Relaxed structures from a DFT study of these cases:
- N on O's site with added H near the interface of amorphous Al2O3 on bixbyite In2O3(001)
- N on O's site near the interface of amorphous Al2O3 on bixbyite In2O3(001)

They can include metastable forms and reference structures, such as a clean host or a free molecule. Learned potentials proposed many of the starting structures, and made any amorphous part.

A periodic cell (Al44HIn48NO137, charge +3, net moment 1 μB), relaxed in r2SCAN:
231
Lattice="10.1571 0 0 0 10.1571 0 0 0 26.5713" pbc="T T T"
O 1.583 1.087 0.001
O 6.495 3.954 0.217
O 1.993 4.546 0.3
O 3.896 9.448 0.276
In 0.023 5.019 0.823
In 2.675 7.787 0.788
In 0.187 9.782 1.01
In 7.91 2.662 1.081
In 7.547 7.727 1.065
In 5.306 0.54 1.166
In 2.707 2.757 1.219
In 5.25 5.364 1.157
O 9.319 1.208 2.06
O 1.031 6.432 2.057
O 6.294 9.084 2.091
O 3.944 6.795 2.192
O 8.813 4.142 2.401
O 9.034 8.622 2.427
O 1.709 9.103 2.351
O 3.71 1.278 2.502
O 4.193 4.066 2.497
O 6.725 6.306 2.454
O 6.557 1.698 2.596
O 1.512 3.5 2.814
In 2.519 5.326 3.028
In 7.831 0.073 3.271
In 9.946 2.653 3.587
In 0.449 7.746 3.587
In 5.495 7.762 3.563
In 5.016 2.534 3.709
In 2.658 0.065 3.884
In 7.828 5.233 3.921
O 1.247 1.536 4.73
O 4.011 8.698 4.715
O 8.71 1.244 4.829
O 6.35 3.745 4.813
O 1.855 6.172 4.843
O 9.152 6.776 4.78
O 6.77 9.212 4.827
O 6.414 6.52 5.125
O 4.011 1.349 5.21
O 9.171 4.001 5.191
O 1.247 9.006 5.171
In 2.403 2.508 6.119
In 0.073 0.39 6.165
In 7.779 2.653 6.166
In 0.149 5.533 6.176
In 2.703 7.697 6.15
In 7.795 7.813 6.158
In 5.207 9.959 6.182
In 5.566 5.115 6.316
O 4.118 3.572 6.711
O 6.327 1.358 7.16
O 1.256 3.974 7.179
O 4.152 6.386 7.187
O 9.174 9.079 7.185
O 8.725 6.343 7.528
O 3.622 9.153 7.506
O 1.635 1.192 7.565
O 9.076 1.683 7.624
O 6.928 4.12 7.561
O 1.323 6.79 7.587
O 6.399 8.737 7.589
N 4.062 3.765 8.069
In 7.731 0.117 8.42
In 2.563 5.322 8.525
In 0.434 2.652 8.791
In 5.815 2.699 8.816
In 9.93 7.749 8.765
In 4.875 7.807 8.769
In 2.579 0.038 9.069
In 7.819 5.266 9.149
H 3.452 2.512 9.192
O 3.857 1.801 9.729
O 6.415 6.819 9.845
O 9.099 3.63 9.901
O 1.309 8.686 9.895
O 8.714 9.185 9.939
O 6.735 1.215 9.986
O 1.667 4.078 10.008
O 3.62 6.45 9.968
O 1.245 1.315 10.348
O 6.427 4.069 10.349
O 9.216 6.419 10.344
O 4.076 9.242 10.31
In 5.248 5.601 11.311
In 7.734 7.767 11.331
In 0.102 9.967 11.343
In 5.206 0.475 11.435
In 7.808 2.706 11.363
In 0.128 4.87 11.367
In 2.689 7.84 11.358
In 2.575 2.64 11.472
O 4.098 4.014 12.136
O 1.24 6.434 12.347
O 6.3 9.094 12.271
O 9.182 1.36 12.398
O 6.407 1.804 12.638
O 6.807 6.336 12.624
O 8.755 4.118 12.692
O 4.045 6.874 12.691
O 9.107 8.74 12.668
O 1.689 9.208 12.669
O 3.634 1.29 12.798
O 1.327 3.659 12.819
In 2.727 5.289 13.412
In 7.695 0.117 13.478
In 4.934 2.771 13.872
In 0.423 7.719 13.86
In 9.964 2.74 14.01
In 5.508 7.735 13.988
In 7.878 5.323 14.214
In 2.536 0.079 14.326
O 3.84 4.282 14.816
O 8.926 6.994 14.914
O 6.976 8.963 14.905
O 4.159 9.079 14.996
O 1.068 1.446 15.115
O 6.72 3.588 15.084
O 8.681 1.148 15.21
O 5.807 1.267 15.167
O 2.12 6.333 15.237
O 6.095 6.146 15.283
O 9.351 4.191 15.408
O 1.104 8.948 15.446
Al 7.25 2.021 15.802
Al 8.011 8.097 15.972
Al 4.774 0.192 16.074
Al 10.147 0.2 16.136
O 3.34 1.209 16.276
Al 6.034 4.734 16.29
Al 3.1 4.967 16.307
O 1.637 3.925 16.454
Al 1.733 7.341 16.696
Al 1.917 2.14 16.787
Al 0.081 4.801 16.797
O 9.134 9.086 16.941
O 4.633 4.092 17.15
O 0.187 6.533 17.261
O 7.485 4.883 17.394
O 7.049 7.625 17.356
O 5.644 9.984 17.521
O 0.616 1.126 17.566
O 7.322 2.109 17.555
O 3.038 6.245 17.593
O 1.453 8.583 17.99
O 9.801 3.983 18.407
Al 7.48 6.316 18.407
Al 9.858 8.136 18.359
O 2.426 2.828 18.535
Al 8.032 3.493 18.452
Al 5.878 8.429 18.484
Al 4.151 3.238 18.612
Al 6.525 0.876 18.708
O 4.191 8.219 18.946
O 5.96 6.515 19.248
Al 0.733 0.729 19.307
Al 3.794 6.421 19.303
Al 2.59 8.777 19.301
O 5.002 1.833 19.377
O 8.79 6.971 19.439
Al 1.106 3.598 19.504
O 6.835 9.44 19.566
O 9.745 9.526 19.636
O 6.911 3.945 19.716
O 4.205 4.596 19.715
O 2.433 0.299 19.786
O 7.708 1.48 20.015
O 2.191 7.266 20.11
O 0.284 2.193 20.24
Al 5.902 5.296 20.607
Al 8.223 9.885 20.648
O 1.825 4.727 20.673
Al 3.936 1.032 20.767
Al 6.509 2.582 20.915
O 4.372 6.345 21.208
Al 8.498 6.838 21.243
Al 1.537 6.333 21.433
O 3.101 2.449 21.547
Al 3.633 4.248 21.518
O 5.555 1.226 21.725
Al 9.331 2.305 21.67
O 7.248 5.738 21.71
O 5.448 3.939 21.788
O 7.849 8.425 21.778
O 3.736 9.49 21.768
O 9.147 0.562 22.037
O 9.995 6.18 21.968
O 7.796 3.001 22.093
Al 3.988 7.732 22.203
O 0.236 3.396 22.639
O 2.348 7.295 22.746
O 1.479 0.958 22.968
Al 1.933 2.821 22.955
Al 6.899 4.249 23.061
O 2.854 4.465 23.136
Al 2.929 10.154 23.177
Al 6.897 8.345 23.305
Al 0 0.053 23.377
Al 9.944 4.988 23.374
Al 5.704 1.21 23.466
O 5.19 7.77 23.523
O 0.109 8.536 23.895
O 6.866 10.045 23.97
O 4.082 0.934 24.118
O 8.401 4.725 24.12
O 6.155 2.743 24.17
O 6.063 5.382 24.159
O 7.919 7.423 24.38
Al 1.733 7.644 24.443
O 0.87 5.821 24.547
O 2.499 9.296 24.608
O 9.493 1.002 24.785
O 1.749 3.011 24.751
Al 4.845 6.419 24.887
Al 2.436 4.781 25.061
Al 7.466 5.855 25.171
Al 7.908 0.341 25.341
O 3.129 6.79 25.347
Al 9.426 7.794 25.332
Al 0.474 2.162 25.583
Al 5.319 3.244 25.624
Al 3.208 0.451 25.708
O 4.217 4.639 25.663
O 6.05 6.755 26.268
O 0.854 8.05 26.274
O 8.589 9.136 26.284
O 4.22 1.991 26.444
O 6.944 1.167 26.494
O 9.599 3.191 26.509
O 8.768 6.353 26.454

A periodic cell (Al44HIn48NO137, charge +4), relaxed in r2SCAN:
231
Lattice="10.1571 0 0 0 10.1571 0 0 0 26.5713" pbc="T T T"
O 6.524 3.948 0.212
O 2.019 4.561 0.309
O 3.91 9.439 0.27
In 0.043 5.025 0.779
In 2.693 7.784 0.779
In 7.543 7.727 1.035
In 0.202 9.781 0.984
In 5.328 0.527 1.14
In 7.941 2.651 1.063
In 5.258 5.352 1.137
In 2.723 2.751 1.192
O 9.348 1.2 2.059
O 1.033 6.41 2.083
O 6.297 9.072 2.084
O 3.95 6.789 2.196
O 8.875 4.124 2.375
O 6.741 6.299 2.433
O 9.028 8.618 2.406
O 1.715 9.112 2.355
O 3.724 1.256 2.502
O 4.223 4.065 2.502
O 6.578 1.672 2.569
O 1.565 3.465 2.817
In 2.534 5.307 3.026
In 7.843 0.063 3.252
In 0.436 7.764 3.546
In 5.488 7.755 3.535
In 9.998 2.632 3.579
In 5.027 2.502 3.667
In 7.907 5.243 3.845
In 2.644 0.105 3.89
O 6.472 3.644 4.708
O 4.002 8.698 4.725
O 8.763 1.203 4.815
O 1.303 1.589 4.811
O 9.181 6.772 4.776
O 6.768 9.205 4.818
O 1.914 6.109 4.898
O 6.428 6.515 5.086
O 1.227 9.013 5.145
O 9.201 3.985 5.176
O 4.047 1.406 5.258
In 7.84 2.584 6.145
In 5.745 4.953 6.144
In 2.636 7.71 6.104
In 7.792 7.811 6.142
In 0.1 0.389 6.178
In 2.481 2.575 6.215
In 0.142 5.508 6.174
In 5.207 9.943 6.166
O 4.142 3.734 6.934
O 6.315 1.351 7.138
O 9.147 9.085 7.178
O 1.206 3.969 7.285
O 4.383 6.029 7.335
O 6.988 4.038 7.541
O 8.706 6.335 7.522
O 3.613 9.009 7.501
O 1.642 1.179 7.569
O 9.074 1.639 7.645
O 1.291 6.837 7.567
O 6.372 8.717 7.587
N 4.115 4.708 8.018
In 7.674 0.127 8.433
In 5.712 2.764 8.725
In 2.246 5.408 8.742
In 0.382 2.604 8.832
In 4.891 7.824 8.835
In 9.867 7.791 8.769
In 2.574 0.036 9.044
H 3.196 2.7 9.097
In 7.794 5.258 9.141
O 3.816 2.039 9.436
O 6.628 1.257 9.948
O 9.067 3.627 9.916
O 6.402 6.82 9.876
O 1.28 8.7 9.887
O 3.548 6.544 9.972
O 8.669 9.207 9.951
O 1.598 4.029 10.099
O 6.373 4.071 10.297
O 9.205 6.412 10.33
O 4.061 9.331 10.288
O 1.295 1.306 10.361
In 7.75 2.703 11.338
In 5.225 5.596 11.314
In 0.056 4.867 11.439
In 7.728 7.757 11.362
In 2.667 7.886 11.393
In 0.09 9.973 11.353
In 5.217 0.487 11.46
In 2.562 2.638 11.518
O 4.073 4.019 12.13
O 1.215 6.441 12.347
O 6.289 9.09 12.273
O 9.155 1.361 12.369
O 6.788 6.32 12.63
O 6.398 1.813 12.653
O 8.693 4.095 12.706
O 4.031 6.88 12.685
O 9.106 8.734 12.673
O 1.674 9.232 12.68
O 3.634 1.291 12.788
O 1.294 3.662 12.847
In 2.702 5.299 13.421
In 7.689 0.113 13.488
In 4.926 2.773 13.901
In 0.414 7.712 13.888
In 9.932 2.727 14.025
In 5.493 7.724 14.007
In 7.853 5.317 14.239
In 2.524 0.083 14.352
O 3.812 4.275 14.808
O 8.907 6.99 14.916
O 6.968 8.953 14.905
O 4.149 9.076 14.994
O 1.053 1.448 15.119
O 6.701 3.582 15.1
O 8.669 1.147 15.203
O 5.801 1.254 15.164
O 2.105 6.343 15.232
O 6.067 6.131 15.292
O 9.338 4.192 15.409
O 1.092 8.956 15.448
Al 7.237 2.014 15.81
Al 8.006 8.099 15.981
Al 4.769 0.183 16.079
Al 10.142 0.198 16.147
O 3.331 1.207 16.261
Al 6.032 4.73 16.317
Al 3.095 4.953 16.313
O 1.626 3.923 16.453
Al 1.732 7.326 16.713
Al 1.911 2.142 16.794
Al 0.07 4.795 16.805
O 9.127 9.087 16.945
O 4.621 4.078 17.146
O 0.18 6.529 17.26
O 7.489 4.874 17.401
O 7.047 7.613 17.357
O 5.643 9.974 17.521
O 0.614 1.124 17.571
O 7.317 2.102 17.556
O 3.034 6.235 17.592
O 1.453 8.578 17.991
O 9.801 3.975 18.412
Al 7.487 6.309 18.415
Al 9.857 8.136 18.365
O 2.424 2.825 18.533
Al 8.035 3.478 18.463
Al 5.879 8.418 18.49
Al 4.15 3.229 18.617
Al 6.522 0.867 18.711
O 4.19 8.208 18.943
Al 0.736 0.727 19.313
Al 3.793 6.413 19.306
O 5.965 6.51 19.251
Al 2.591 8.773 19.303
O 4.999 1.823 19.372
O 8.796 6.967 19.442
Al 1.109 3.595 19.509
O 6.836 9.433 19.567
O 9.748 9.523 19.637
O 6.91 3.941 19.717
O 4.208 4.591 19.713
O 2.436 0.295 19.787
O 7.711 1.477 20.007
O 2.192 7.26 20.107
O 0.29 2.19 20.247
Al 5.907 5.291 20.608
Al 8.226 9.883 20.647
O 1.831 4.721 20.679
Al 3.941 1.027 20.766
Al 6.518 2.577 20.916
O 4.374 6.335 21.208
Al 8.505 6.832 21.246
Al 1.54 6.328 21.43
Al 3.642 4.248 21.521
O 3.11 2.446 21.55
O 5.563 1.22 21.72
Al 9.347 2.301 21.681
O 7.253 5.734 21.713
O 5.456 3.933 21.79
O 7.859 8.421 21.776
O 3.744 9.482 21.764
O 9.156 0.557 22.036
O 10.001 6.172 21.973
O 7.809 2.998 22.089
Al 3.995 7.725 22.197
O 0.252 3.386 22.656
O 2.356 7.286 22.743
O 1.492 0.952 22.974
Al 1.953 2.816 22.96
Al 6.91 4.244 23.054
O 2.871 4.463 23.144
Al 2.94 10.144 23.174
Al 6.906 8.337 23.298
Al 0.013 0.041 23.368
Al 9.954 4.981 23.376
Al 5.713 1.202 23.459
O 5.198 7.763 23.518
O 0.124 8.525 23.895
O 6.873 10.037 23.962
O 4.093 0.925 24.117
O 8.41 4.717 24.119
O 6.171 2.732 24.165
O 6.068 5.369 24.161
O 7.926 7.415 24.376
Al 1.745 7.633 24.436
O 0.876 5.814 24.558
O 2.512 9.283 24.607
O 9.511 0.989 24.778
O 1.782 3.006 24.761
Al 4.859 6.425 24.874
Al 2.459 4.78 25.058
Al 7.475 5.845 25.163
Al 7.923 0.333 25.323
O 3.141 6.777 25.342
Al 9.437 7.783 25.322
Al 0.494 2.151 25.564
Al 5.345 3.239 25.618
Al 3.222 0.44 25.698
O 4.236 4.629 25.681
O 6.055 6.756 26.262
O 0.864 8.037 26.284
O 8.602 9.129 26.272
O 4.243 1.982 26.445
O 8.777 6.348 26.447
O 6.967 1.159 26.483
O 9.627 3.182 26.494
O 1.602 1.079 26.565

A periodic cell (Al44HIn48NO137, charge +4, net moment 2 μB), relaxed in r2SCAN:
231
Lattice="10.1571 0 0 0 10.1571 0 0 0 26.5713" pbc="T T T"
O 9.691 3.196 0.02
O 6.7 4.098 0.073
O 2.157 4.557 0.18
O 3.907 9.35 0.318
In 0.2 4.973 0.923
In 2.653 7.697 0.908
In 0.228 9.745 1.008
In 7.952 2.701 1.142
In 5.245 5.376 1.093
In 7.599 7.717 1.096
In 2.766 2.752 1.155
In 5.277 0.507 1.254
O 9.322 1.168 2.03
O 1.216 6.366 2.12
O 6.332 9.076 2.105
O 4.26 3.981 2.256
O 3.984 6.731 2.287
O 6.725 6.291 2.412
O 1.721 9.098 2.389
O 3.685 1.285 2.545
O 8.855 4.092 2.546
O 9.075 8.588 2.458
O 6.542 1.709 2.598
O 1.455 3.572 2.609
In 7.844 0.066 3.281
In 2.69 5.179 3.289
In 10.069 2.551 3.539
In 0.495 7.699 3.605
In 5.493 7.736 3.566
In 4.962 2.615 3.746
In 2.671 0.082 3.947
In 7.77 5.262 3.889
O 4.014 8.659 4.733
O 8.77 1.24 4.808
O 1.367 1.643 4.807
O 6.563 3.692 4.761
O 9.122 6.673 4.774
O 6.806 9.163 4.825
O 1.77 6.29 4.864
O 3.733 4.058 5.001
O 6.345 6.461 5.135
O 1.246 9.031 5.186
O 4.131 1.272 5.259
O 9.473 3.819 5.42
H 10.143 3.401 6.003
In 5.298 4.968 6.113
In 0.122 0.413 6.173
In 2.7 2.582 6.224
In 7.732 2.583 6.153
In 2.706 7.709 6.185
In 7.765 7.755 6.167
In 5.238 9.895 6.172
In 0.211 5.674 6.255
O 6.33 1.324 7.172
O 1.272 4.007 7.188
O 4.103 6.281 7.232
O 9.166 9.072 7.166
O 1.598 1.203 7.54
O 6.723 4.14 7.488
O 8.726 6.333 7.532
O 3.639 9.123 7.515
O 9.056 1.714 7.622
O 6.404 8.709 7.594
O 1.357 6.828 7.673
N 3.683 3.218 8.19
In 7.737 0.106 8.418
In 2.642 5.276 8.55
In 0.454 2.684 8.783
In 5.85 2.704 8.771
In 4.871 7.801 8.768
In 9.931 7.785 8.79
In 2.569 0.083 9.005
In 7.763 5.279 9.103
O 3.711 2.257 9.205
O 9.06 3.646 9.854
O 6.415 6.846 9.851
O 1.31 8.75 9.9
O 6.668 1.216 9.979
O 1.611 4.163 10.02
O 3.627 6.498 9.984
O 8.723 9.231 9.951
O 1.343 1.368 10.336
O 6.381 4.077 10.299
O 9.177 6.441 10.321
O 4.061 9.376 10.272
In 7.8 2.733 11.347
In 5.254 5.646 11.316
In 7.75 7.786 11.339
In 0.137 10.019 11.345
In 2.598 2.752 11.405
In 0.097 4.925 11.364
In 2.686 7.895 11.354
In 5.223 0.478 11.49
O 4.114 4.059 12.119
O 1.231 6.485 12.335
O 6.313 9.099 12.281
O 9.199 1.397 12.367
O 6.433 1.828 12.649
O 6.811 6.353 12.623
O 3.636 1.355 12.735
O 8.742 4.143 12.674
O 4.04 6.921 12.686
O 9.125 8.777 12.66
O 1.701 9.254 12.671
O 1.33 3.707 12.797
In 2.714 5.335 13.406
In 7.722 0.132 13.481
In 4.935 2.801 13.869
In 0.424 7.749 13.866
In 9.98 2.772 13.991
In 5.508 7.757 13.998
In 7.877 5.342 14.216
In 2.536 0.12 14.324
O 3.831 4.312 14.797
O 8.918 7.02 14.905
O 6.975 8.99 14.91
O 4.158 9.117 14.974
O 1.063 1.472 15.106
O 6.715 3.61 15.076
O 8.681 1.17 15.197
O 5.799 1.293 15.164
O 2.108 6.356 15.232
O 6.09 6.166 15.283
O 9.35 4.211 15.393
O 1.102 8.976 15.444
Al 7.248 2.042 15.794
Al 8.004 8.114 15.975
Al 4.774 0.212 16.072
Al 10.141 0.215 16.132
O 3.336 1.231 16.263
Al 6.027 4.751 16.286
Al 3.092 4.98 16.299
O 1.63 3.94 16.449
Al 1.722 7.352 16.699
Al 1.91 2.156 16.782
Al 0.072 4.811 16.793
O 9.128 9.101 16.941
O 4.623 4.104 17.137
O 0.172 6.545 17.258
O 7.478 4.888 17.388
O 7.045 7.635 17.36
O 7.315 2.118 17.548
O 5.633 9.988 17.526
O 0.611 1.138 17.559
O 3.026 6.254 17.59
O 1.442 8.587 17.994
O 9.793 3.986 18.4
Al 7.471 6.319 18.405
Al 9.847 8.14 18.358
O 2.421 2.833 18.528
Al 8.023 3.5 18.451
Al 5.87 8.431 18.493
Al 4.146 3.242 18.598
Al 6.527 0.878 18.703
O 4.182 8.218 18.958
Al 0.729 0.73 19.297
Al 3.776 6.42 19.3
O 5.96 6.523 19.259
Al 2.577 8.775 19.305
O 5.007 1.849 19.379
O 8.778 6.96 19.446
Al 1.094 3.595 19.493
O 6.831 9.443 19.574
O 9.741 9.528 19.636
O 6.908 3.966 19.72
O 4.195 4.597 19.707
O 2.43 0.302 19.773
O 7.712 1.488 20.008
O 2.179 7.263 20.119
O 0.279 2.19 20.238
Al 5.883 5.301 20.611
Al 8.227 9.883 20.648
O 1.813 4.718 20.667
Al 3.923 1.024 20.758
Al 6.491 2.58 20.896
O 4.362 6.34 21.207
Al 8.477 6.813 21.244
Al 1.512 6.318 21.437
O 3.084 2.431 21.547
Al 3.608 4.233 21.498
O 5.551 1.206 21.708
Al 9.304 2.303 21.654
O 5.423 3.931 21.787
O 7.193 5.756 21.771
O 7.885 8.415 21.789
O 3.712 9.49 21.758
O 9.965 6.149 21.971
O 9.13 0.565 22.05
O 7.778 3.019 22.068
Al 3.965 7.74 22.164
O 0.205 3.382 22.646
O 2.335 7.288 22.742
Al 1.902 2.795 22.937
O 1.468 0.927 22.993
Al 6.846 4.219 23.062
O 2.833 4.455 23.108
Al 2.92 10.129 23.188
Al 6.975 8.328 23.322
Al 10.13 0.047 23.399
Al 5.713 1.157 23.44
Al 9.887 4.968 23.386
O 5.227 7.826 23.467
O 0.074 8.53 23.94
O 6.898 10.023 23.996
O 4.109 0.865 24.134
O 6.191 2.695 24.124
O 8.325 4.692 24.134
O 5.913 5.329 24.255
O 7.869 7.318 24.446
O 0.85 5.809 24.524
Al 1.722 7.596 24.454
O 2.532 9.223 24.61
O 1.753 2.992 24.726
O 9.491 1.017 24.816
Al 4.912 6.684 24.842
Al 2.479 4.769 24.946
Al 7.434 5.692 25.342
O 3.187 6.676 25.281
Al 7.904 0.378 25.376
Al 9.402 7.734 25.357
Al 0.507 2.15 25.598
O 4.32 4.405 25.623
Al 3.241 0.353 25.726
Al 5.534 3.015 25.703
O 6.023 6.806 26.287
O 0.872 7.986 26.294
O 8.578 9.143 26.301
O 6.889 1.326 26.435
O 4.283 1.888 26.469
O 8.801 6.3 26.527
O 1.623 1.047 26.554

A periodic cell (Al44HIn48NO137, charge +2), relaxed in r2SCAN:
231
Lattice="10.1571 0 0 0 10.1571 0 0 0 26.5713" pbc="T T T"
O 9.614 3.171 0.031
O 6.574 3.99 0.153
O 1.996 4.546 0.217
O 3.881 9.406 0.332
In 2.667 7.705 0.893
In 0.112 4.956 0.985
In 0.226 9.751 1.028
In 7.889 2.656 1.139
In 5.245 5.369 1.113
In 7.576 7.714 1.072
In 5.277 0.536 1.236
In 2.744 2.792 1.165
O 9.318 1.158 2.06
O 1.189 6.371 2.147
O 6.31 9.067 2.102
O 4.215 4.007 2.296
O 3.977 6.743 2.286
O 6.727 6.296 2.422
O 1.719 9.106 2.402
O 3.667 1.305 2.539
O 8.82 4.077 2.546
O 9.058 8.578 2.456
O 6.513 1.696 2.64
O 1.438 3.566 2.661
In 7.825 0.055 3.28
In 2.662 5.19 3.308
In 10.055 2.538 3.561
In 0.487 7.71 3.613
In 5.483 7.737 3.57
In 4.929 2.622 3.764
In 7.761 5.258 3.902
In 2.662 0.102 3.958
O 4.003 8.659 4.744
O 8.757 1.223 4.818
O 1.368 1.65 4.845
O 6.548 3.688 4.76
O 9.113 6.679 4.784
O 6.795 9.154 4.829
O 1.764 6.299 4.885
O 3.724 4.059 5.046
O 6.337 6.457 5.144
O 1.238 9.031 5.197
O 4.113 1.268 5.27
O 9.448 3.821 5.396
H 10.134 3.444 5.997
In 5.31 4.95 6.139
In 0.118 0.418 6.182
In 7.731 2.586 6.157
In 2.697 7.715 6.205
In 7.754 7.757 6.173
In 5.229 9.897 6.176
In 2.716 2.584 6.313
In 0.201 5.682 6.265
O 6.34 1.309 7.153
O 1.191 3.995 7.174
O 4.112 6.287 7.234
O 9.159 9.074 7.172
O 6.792 4.152 7.473
O 8.729 6.356 7.545
O 3.627 9.137 7.533
O 1.572 1.19 7.562
O 9.047 1.711 7.629
O 6.392 8.703 7.602
O 1.371 6.805 7.693
N 3.763 3.222 8.202
In 7.721 0.122 8.409
In 2.674 5.184 8.522
In 5.751 2.732 8.729
In 0.437 2.681 8.781
In 4.848 7.79 8.76
In 9.942 7.788 8.785
In 2.586 0.142 9.039
In 7.76 5.273 9.093
O 3.648 2.15 9.38
O 6.403 6.849 9.848
O 9.053 3.655 9.861
O 1.306 8.761 9.9
O 8.702 9.232 9.948
O 6.656 1.253 9.951
O 1.58 4.174 10.018
O 3.614 6.465 9.978
O 6.379 4.087 10.296
O 9.167 6.449 10.328
O 4.051 9.339 10.29
O 1.242 1.368 10.364
In 2.609 2.748 11.33
In 7.776 2.734 11.312
In 5.244 5.637 11.296
In 7.73 7.793 11.318
In 2.673 7.876 11.329
In 0.108 10.014 11.335
In 5.215 0.503 11.43
In 0.087 4.92 11.351
O 4.109 4.059 12.127
O 1.22 6.472 12.343
O 6.295 9.118 12.266
O 9.162 1.394 12.378
O 6.416 1.835 12.633
O 6.798 6.363 12.624
O 3.628 1.349 12.725
O 8.734 4.138 12.67
O 4.026 6.913 12.683
O 9.104 8.775 12.661
O 1.685 9.238 12.667
O 1.34 3.686 12.78
In 2.712 5.312 13.393
In 7.695 0.141 13.467
In 4.924 2.796 13.843
In 0.417 7.756 13.846
In 9.98 2.765 13.962
In 5.503 7.753 13.973
In 7.876 5.339 14.201
In 2.541 0.12 14.291
O 3.842 4.305 14.8
O 8.924 7.011 14.903
O 6.971 8.983 14.898
O 4.157 9.114 14.969
O 1.068 1.468 15.098
O 6.722 3.608 15.074
O 8.684 1.16 15.2
O 5.806 1.291 15.153
O 2.129 6.342 15.236
O 6.092 6.166 15.283
O 9.361 4.203 15.383
O 1.111 8.969 15.437
Al 7.254 2.039 15.786
Al 8.007 8.113 15.96
Al 4.778 0.211 16.059
Al 10.149 0.213 16.118
O 3.344 1.23 16.26
Al 6.032 4.747 16.279
Al 3.103 4.98 16.294
O 1.642 3.936 16.446
Al 1.736 7.349 16.688
Al 1.918 2.152 16.773
Al 0.084 4.808 16.781
O 9.137 9.096 16.928
O 4.636 4.095 17.141
O 0.189 6.54 17.248
O 7.054 7.635 17.349
O 7.489 4.889 17.383
O 7.325 2.113 17.543
O 5.645 9.99 17.511
O 0.623 1.129 17.552
O 3.044 6.25 17.589
O 1.455 8.586 17.986
Al 9.858 8.142 18.347
Al 8.034 3.498 18.439
O 9.804 3.986 18.392
Al 7.483 6.322 18.398
O 2.43 2.829 18.524
Al 5.879 8.432 18.476
Al 4.157 3.236 18.604
Al 6.532 0.876 18.702
O 4.195 8.221 18.939
O 5.962 6.51 19.235
Al 0.741 0.725 19.293
Al 3.801 6.42 19.302
Al 2.592 8.771 19.3
O 5.007 1.829 19.376
O 8.793 6.975 19.427
Al 1.11 3.598 19.494
O 6.838 9.435 19.561
O 9.746 9.527 19.626
O 6.912 3.937 19.704
O 4.213 4.591 19.711
O 2.438 0.294 19.78
O 7.713 1.472 20.008
O 2.196 7.258 20.101
O 0.287 2.187 20.22
Al 5.91 5.293 20.605
O 1.837 4.724 20.657
Al 8.228 9.879 20.653
Al 3.947 1.018 20.774
Al 6.514 2.575 20.912
O 4.388 6.352 21.196
Al 8.512 6.832 21.235
Al 1.556 6.327 21.436
O 3.106 2.434 21.543
Al 3.639 4.228 21.511
O 5.571 1.214 21.727
Al 9.342 2.297 21.66
O 7.264 5.728 21.695
O 5.456 3.932 21.783
O 7.866 8.415 21.787
O 3.745 9.487 21.767
O 10.008 6.175 21.95
O 9.158 0.556 22.039
O 7.808 2.996 22.076
Al 4.013 7.73 22.208
O 0.247 3.399 22.602
O 2.369 7.299 22.738
O 1.485 0.941 22.968
Al 1.929 2.806 22.951
Al 6.922 4.228 23.067
O 2.854 4.456 23.117
Al 2.936 10.141 23.187
Al 6.941 8.306 23.339
Al -0.001 0.051 23.402
Al 9.958 4.985 23.365
Al 5.725 1.174 23.473
O 5.222 7.753 23.517
O 0.124 8.539 23.928
O 6.894 10.015 23.994
O 4.102 0.905 24.123
O 8.429 4.681 24.123
O 6.183 2.713 24.16
O 6.103 5.368 24.156
O 7.957 7.363 24.406
O 0.88 5.848 24.506
Al 1.76 7.627 24.456
O 2.529 9.27 24.613
O 1.718 3.01 24.728
O 9.491 1.012 24.801
Al 4.873 6.396 24.875
Al 2.449 4.788 25.037
Al 7.499 5.781 25.226
O 3.157 6.752 25.329
Al 7.921 0.327 25.382
Al 9.464 7.738 25.36
Al 0.473 2.17 25.618
Al 5.361 3.212 25.625
O 4.247 4.598 25.63
Al 3.228 0.402 25.734
O 6.064 6.75 26.261
O 0.89 8.015 26.305
O 8.622 9.109 26.295
O 4.256 1.952 26.438
O 6.947 1.15 26.532
O 8.811 6.303 26.505
O 1.6 1.072 26.56
